Relaxed structures from a DFT study of these cases:
- a bilayer of α-In2Se3-type Ga2S3 (fourfold side down) on α-In2Se3-type Ga2S3 (fourfold side up) in AcBbA BcCaB stacking; sites lettered from the bottom, anions in capitals
- a bilayer of α-In2Se3-type Ga2S3 (fourfold side down) on α-In2Se3-type Ga2S3 (fourfold side up) midway between AcBbA BcCaB and AcBbA CaAbC stacking; sites lettered from the bottom, anions in capitals
- a bilayer of α-In2Se3-type Ga2S3 (fourfold side down) on α-In2Se3-type Ga2S3 (fourfold side up) in AcBbA AbBcA stacking; sites lettered from the bottom, anions in capitals
- a bilayer of α-In2Se3-type Ga2S3 (fourfold side down) on α-In2Se3-type Ga2S3 (fourfold side up) sliding from AcBbA BcCaB to AcBbA CaAbC stacking; sites lettered from the bottom, anions in capitals
- a bilayer of α-In2Se3-type Ga2S3 (fourfold side down) on α-In2Se3-type Ga2S3 (fourfold side up) with its upper layer shifted 1/6 of the cell's long diagonal from AcBbA AbBcA stacking; sites lettered from the bottom, anions in capitals
- a bilayer of α-In2Se3-type Ga2S3 (fourfold side down) on α-In2Se3-type Ga2S3 (fourfold side up) with its upper layer shifted 5/12 of the cell's long diagonal from AcBbA AbBcA stacking; sites lettered from the bottom, anions in capitals

They can include metastable forms, forms that only their symmetry keeps from distorting, and reference structures, such as a clean host or a free molecule. Many lattices were held, and may come from another functional.

A free-standing sheet (4 Ga and 6 S atoms), relaxed in r2SCAN+rVV10:
10
Lattice="3.1114 -1.7964 0 3.1114 1.7964 0 0 0 30" pbc="T T F"
S 0 0 7.171
Ga 4.149 0 8.301
S 2.074 0 9.844
Ga 2.074 0 12.034
S 0 0 13.077
S 0 0 16.923
Ga 2.074 0 17.966
S 2.074 0 20.156
Ga 4.149 0 21.699
S 0 0 22.829

A free-standing sheet (4 Ga and 6 S atoms), relaxed in r2SCAN+rVV10 with the layers' lateral shift held:
10
Lattice="3.1114 -1.7964 0 3.1114 1.7964 0 0 0 30" pbc="T T F"
S 0.093 0 7.355
Ga 4.251 0 8.484
S 2.089 0 10.032
Ga 1.97 0 12.219
S 6.116 0 13.261
S 1.134 0 16.738
Ga 3.204 0 17.781
S 3.101 0 19.968
Ga 5.094 0 21.516
S 0.95 0 22.645

A free-standing sheet (4 Ga and 6 S atoms), relaxed in r2SCAN+rVV10:
10
Lattice="3.1114 -1.7964 0 3.1114 1.7964 0 0 0 30" pbc="T T F"
S 0 0 7.503
Ga 4.149 0 8.632
S 2.074 0 10.176
Ga 2.074 0 12.366
S 0 0 13.407
S 2.074 0 16.593
Ga 4.149 0 17.634
S 4.149 0 19.824
Ga 0 0 21.367
S 2.074 0 22.497

A free-standing sheet (4 Ga and 6 S atoms), relaxed in r2SCAN+rVV10 with the layers' lateral shift held:
10
Lattice="3.1114 -1.7964 0 3.1114 1.7964 0 0 0 30" pbc="T T F"
S 6.188 0 7.475
Ga 4.112 0 8.604
S 2.069 0 10.149
Ga 2.113 0 12.338
S 0.039 0 13.379
S 2.559 0 16.621
Ga 4.636 0 17.662
S 4.671 0 19.852
Ga 0.55 0 21.396
S 2.622 0 22.525

A free-standing sheet (4 Ga and 6 S atoms), relaxed in r2SCAN+rVV10 with the layers' lateral shift held:
10
Lattice="3.1114 -1.7964 0 3.1114 1.7964 0 0 0 30" pbc="T T F"
S 6.221 0 7.442
Ga 4.147 0 8.572
S 2.073 0 10.116
Ga 2.077 0 12.306
S 0.001 0 13.347
S 3.113 0 16.653
Ga 5.189 0 17.694
S 5.184 0 19.884
Ga 1.036 0 21.428
S 3.11 0 22.558

A free-standing sheet (2 Ga and 3 S atoms), relaxed in r2SCAN+rVV10:
5
Lattice="3.0896 -1.7964 0 3.0896 1.7964 0 0 0 20" pbc="T T F"
S 0.027 0 7.04
Ga 2.092 0 8.09
S 2.057 0 10.278
Ga 4.089 0 11.825
S 6.154 0 12.959

A free-standing sheet (2 Ga and 3 S atoms), relaxed in r2SCAN+rVV10:
5
Lattice="3.1332 -1.7964 0 3.1332 1.7964 0 0 0 20" pbc="T T F"
S 6.238 0 7.053
Ga 2.056 0 8.09
S 2.09 0 10.28
Ga 4.211 0 11.822
S 0.027 0 12.947

A free-standing sheet (4 Ga and 6 S atoms), relaxed in rev-vdW-DF2:
10
Lattice="3.132 -1.8082 0 3.132 1.8082 0 0 0 30" pbc="T T F"
S 0 0 7.157
Ga 4.176 0 8.303
S 2.088 0 9.847
Ga 2.088 0 12.057
S 0 0 13.118
S 0 0 16.882
Ga 2.088 0 17.943
S 2.088 0 20.153
Ga 4.176 0 21.697
S 0 0 22.843

A free-standing sheet (4 Ga and 6 S atoms), relaxed in rev-vdW-DF2 with the layers' lateral shift held:
10
Lattice="3.132 -1.8082 0 3.132 1.8082 0 0 0 30" pbc="T T F"
S 0.087 0 7.326
Ga 4.271 0 8.472
S 2.107 0 10.02
Ga 1.989 0 12.227
S 6.161 0 13.288
S 1.135 0 16.712
Ga 3.218 0 17.773
S 3.119 0 19.981
Ga 5.136 0 21.528
S 0.963 0 22.674

A free-standing sheet (4 Ga and 6 S atoms), relaxed in rev-vdW-DF2:
10
Lattice="3.132 -1.8082 0 3.132 1.8082 0 0 0 30" pbc="T T F"
S 0 0 7.475
Ga 4.176 0 8.621
S 2.088 0 10.165
Ga 2.088 0 12.375
S 0 0 13.436
S 2.088 0 16.565
Ga 4.176 0 17.625
S 4.176 0 19.835
Ga 0 0 21.379
S 2.088 0 22.525

A free-standing sheet (4 Ga and 6 S atoms), relaxed in rev-vdW-DF2 with the layers' lateral shift held:
10
Lattice="3.132 -1.8082 0 3.132 1.8082 0 0 0 30" pbc="T T F"
S 6.227 0 7.446
Ga 4.137 0 8.591
S 2.081 0 10.136
Ga 2.129 0 12.346
S 0.041 0 13.406
S 2.573 0 16.594
Ga 4.664 0 17.654
S 4.703 0 19.864
Ga 0.556 0 21.409
S 2.641 0 22.554

A free-standing sheet (4 Ga and 6 S atoms), relaxed in rev-vdW-DF2 with the layers' lateral shift held:
10
Lattice="3.132 -1.8082 0 3.132 1.8082 0 0 0 30" pbc="T T F"
S 6.261 0 7.417
Ga 4.173 0 8.562
S 2.085 0 10.106
Ga 2.094 0 12.317
S 0.003 0 13.377
S 3.135 0 16.623
Ga 5.226 0 17.683
S 5.217 0 19.894
Ga 1.041 0 21.438
S 3.129 0 22.583

A free-standing sheet (2 Ga and 3 S atoms), relaxed in rev-vdW-DF2:
5
Lattice="3.11 -1.8082 0 3.11 1.8082 0 0 0 20" pbc="T T F"
S 0.02 0 7.014
Ga 2.098 0 8.08
S 2.07 0 10.289
Ga 4.124 0 11.836
S 6.202 0 12.986

A free-standing sheet (2 Ga and 3 S atoms), relaxed in rev-vdW-DF2:
5
Lattice="3.1539 -1.8082 0 3.1539 1.8082 0 0 0 20" pbc="T T F"
S 6.286 0 7.026
Ga 2.076 0 8.08
S 2.105 0 10.291
Ga 4.23 0 11.833
S 0.02 0 12.974

A free-standing sheet (4 Ga and 6 S atoms), relaxed in optB86b-vdW:
10
Lattice="3.1262 -1.8049 0 3.1262 1.8049 0 0 0 30" pbc="T T F"
S 0 0 7.161
Ga 4.168 0 8.308
S 2.084 0 9.851
Ga 2.084 0 12.059
S 0 0 13.122
S 0 0 16.878
Ga 2.084 0 17.941
S 2.084 0 20.149
Ga 4.168 0 21.692
S 0 0 22.839

A free-standing sheet (4 Ga and 6 S atoms), relaxed in optB86b-vdW with the layers' lateral shift held:
10
Lattice="3.1262 -1.8049 0 3.1262 1.8049 0 0 0 30" pbc="T T F"
S 0.096 0 7.339
Ga 4.273 0 8.486
S 2.107 0 10.033
Ga 1.974 0 12.237
S 6.139 0 13.3
S 1.141 0 16.7
Ga 3.22 0 17.762
S 3.112 0 19.968
Ga 5.119 0 21.515
S 0.955 0 22.661

A free-standing sheet (4 Ga and 6 S atoms), relaxed in optB86b-vdW:
10
Lattice="3.1262 -1.8049 0 3.1262 1.8049 0 0 0 30" pbc="T T F"
S 0 0 7.479
Ga 4.168 0 8.625
S 2.084 0 10.168
Ga 2.084 0 12.376
S 0 0 13.438
S 2.084 0 16.562
Ga 4.168 0 17.624
S 4.168 0 19.832
Ga 0 0 21.375
S 2.084 0 22.521

A free-standing sheet (4 Ga and 6 S atoms), relaxed in optB86b-vdW with the layers' lateral shift held:
10
Lattice="3.1262 -1.8049 0 3.1262 1.8049 0 0 0 30" pbc="T T F"
S 6.216 0 7.445
Ga 4.13 0 8.592
S 2.077 0 10.135
Ga 2.125 0 12.343
S 0.041 0 13.406
S 2.568 0 16.595
Ga 4.655 0 17.657
S 4.695 0 19.865
Ga 0.555 0 21.408
S 2.636 0 22.555

A free-standing sheet (4 Ga and 6 S atoms), relaxed in optB86b-vdW with the layers' lateral shift held:
10
Lattice="3.1262 -1.8049 0 3.1262 1.8049 0 0 0 30" pbc="T T F"
S 6.249 0 7.418
Ga 4.165 0 8.565
S 2.081 0 10.107
Ga 2.09 0 12.316
S 0.003 0 13.378
S 3.13 0 16.622
Ga 5.216 0 17.684
S 5.207 0 19.893
Ga 1.039 0 21.435
S 3.123 0 22.582

A free-standing sheet (2 Ga and 3 S atoms), relaxed in optB86b-vdW:
5
Lattice="3.1043 -1.8049 0 3.1043 1.8049 0 0 0 20" pbc="T T F"
S 0.019 0 7.014
Ga 2.094 0 8.082
S 2.066 0 10.289
Ga 4.117 0 11.835
S 6.191 0 12.986

A free-standing sheet (2 Ga and 3 S atoms), relaxed in optB86b-vdW:
5
Lattice="3.1481 -1.8049 0 3.1481 1.8049 0 0 0 20" pbc="T T F"
S 6.275 0 7.026
Ga 2.073 0 8.083
S 2.102 0 10.291
Ga 4.222 0 11.832
S 0.019 0 12.974

A free-standing sheet (4 Ga and 6 S atoms), relaxed in LDA:
10
Lattice="3.0781 -1.7772 0 3.0781 1.7772 0 0 0 29" pbc="T T F"
S 0 0 6.74
Ga 4.104 0 7.874
S 2.052 0 9.386
Ga 2.052 0 11.568
S 0 0 12.618
S 0 0 16.382
Ga 2.052 0 17.432
S 2.052 0 19.614
Ga 4.104 0 21.126
S 0 0 22.26

A free-standing sheet (4 Ga and 6 S atoms), relaxed in LDA with the layers' lateral shift held:
10
Lattice="3.0781 -1.7772 0 3.0781 1.7772 0 0 0 29" pbc="T T F"
S 0.056 0 6.919
Ga 4.164 0 8.053
S 2.066 0 9.566
Ga 1.988 0 11.747
S 6.09 0 12.796
S 1.084 0 16.204
Ga 3.133 0 17.253
S 3.068 0 19.434
Ga 5.077 0 20.947
S 0.976 0 22.081

A free-standing sheet (4 Ga and 6 S atoms), relaxed in LDA:
10
Lattice="3.0781 -1.7772 0 3.0781 1.7772 0 0 0 29" pbc="T T F"
S 0 0 7.111
Ga 4.104 0 8.245
S 2.052 0 9.757
Ga 2.052 0 11.939
S 0 0 12.988
S 2.052 0 16.012
Ga 4.104 0 17.061
S 4.104 0 19.243
Ga 0 0 20.755
S 2.052 0 21.889

A free-standing sheet (4 Ga and 6 S atoms), relaxed in LDA with the layers' lateral shift held:
10
Lattice="3.0781 -1.7772 0 3.0781 1.7772 0 0 0 29" pbc="T T F"
S 6.128 0 7.07
Ga 4.075 0 8.204
S 2.046 0 9.716
Ga 2.084 0 11.898
S 0.032 0 12.948
S 2.539 0 16.052
Ga 4.594 0 17.102
S 4.621 0 19.284
Ga 0.536 0 20.796
S 2.587 0 21.93

A free-standing sheet (4 Ga and 6 S atoms), relaxed in LDA with the layers' lateral shift held:
10
Lattice="3.0781 -1.7772 0 3.0781 1.7772 0 0 0 29" pbc="T T F"
S 6.154 0 7.043
Ga 4.101 0 8.177
S 2.05 0 9.688
Ga 2.057 0 11.871
S 0.003 0 12.92
S 3.081 0 16.08
Ga 5.135 0 17.129
S 5.128 0 19.312
Ga 1.023 0 20.823
S 3.075 0 21.957

A free-standing sheet (2 Ga and 3 S atoms), relaxed in LDA:
5
Lattice="3.0566 -1.7772 0 3.0566 1.7772 0 0 0 20" pbc="T T F"
S 0.01 0 7.056
Ga 2.053 0 8.11
S 2.034 0 10.291
Ga 4.062 0 11.806
S 6.104 0 12.944

A free-standing sheet (2 Ga and 3 S atoms), relaxed in LDA:
5
Lattice="3.0997 -1.7772 0 3.0997 1.7772 0 0 0 20" pbc="T T F"
S 6.184 0 7.068
Ga 2.046 0 8.111
S 2.07 0 10.293
Ga 4.152 0 11.803
S 0.014 0 12.932

A free-standing sheet (4 Ga and 6 S atoms), relaxed in r2SCAN+rVV10 with the layers' lateral shift held:
10
Lattice="3.1114 -1.7964 0 3.1114 1.7964 0 0 0 30" pbc="T T F"
S 3.108 1.732 7.415
Ga 4.144 -0.07 8.545
S 2.072 -0.008 10.09
Ga 2.079 0.07 12.278
S 3.115 -1.725 13.32
S 3.115 0.377 16.68
Ga 5.191 0.379 17.722
S 5.184 0.457 19.91
Ga 1.033 0.519 21.455
S 3.108 0.513 22.585
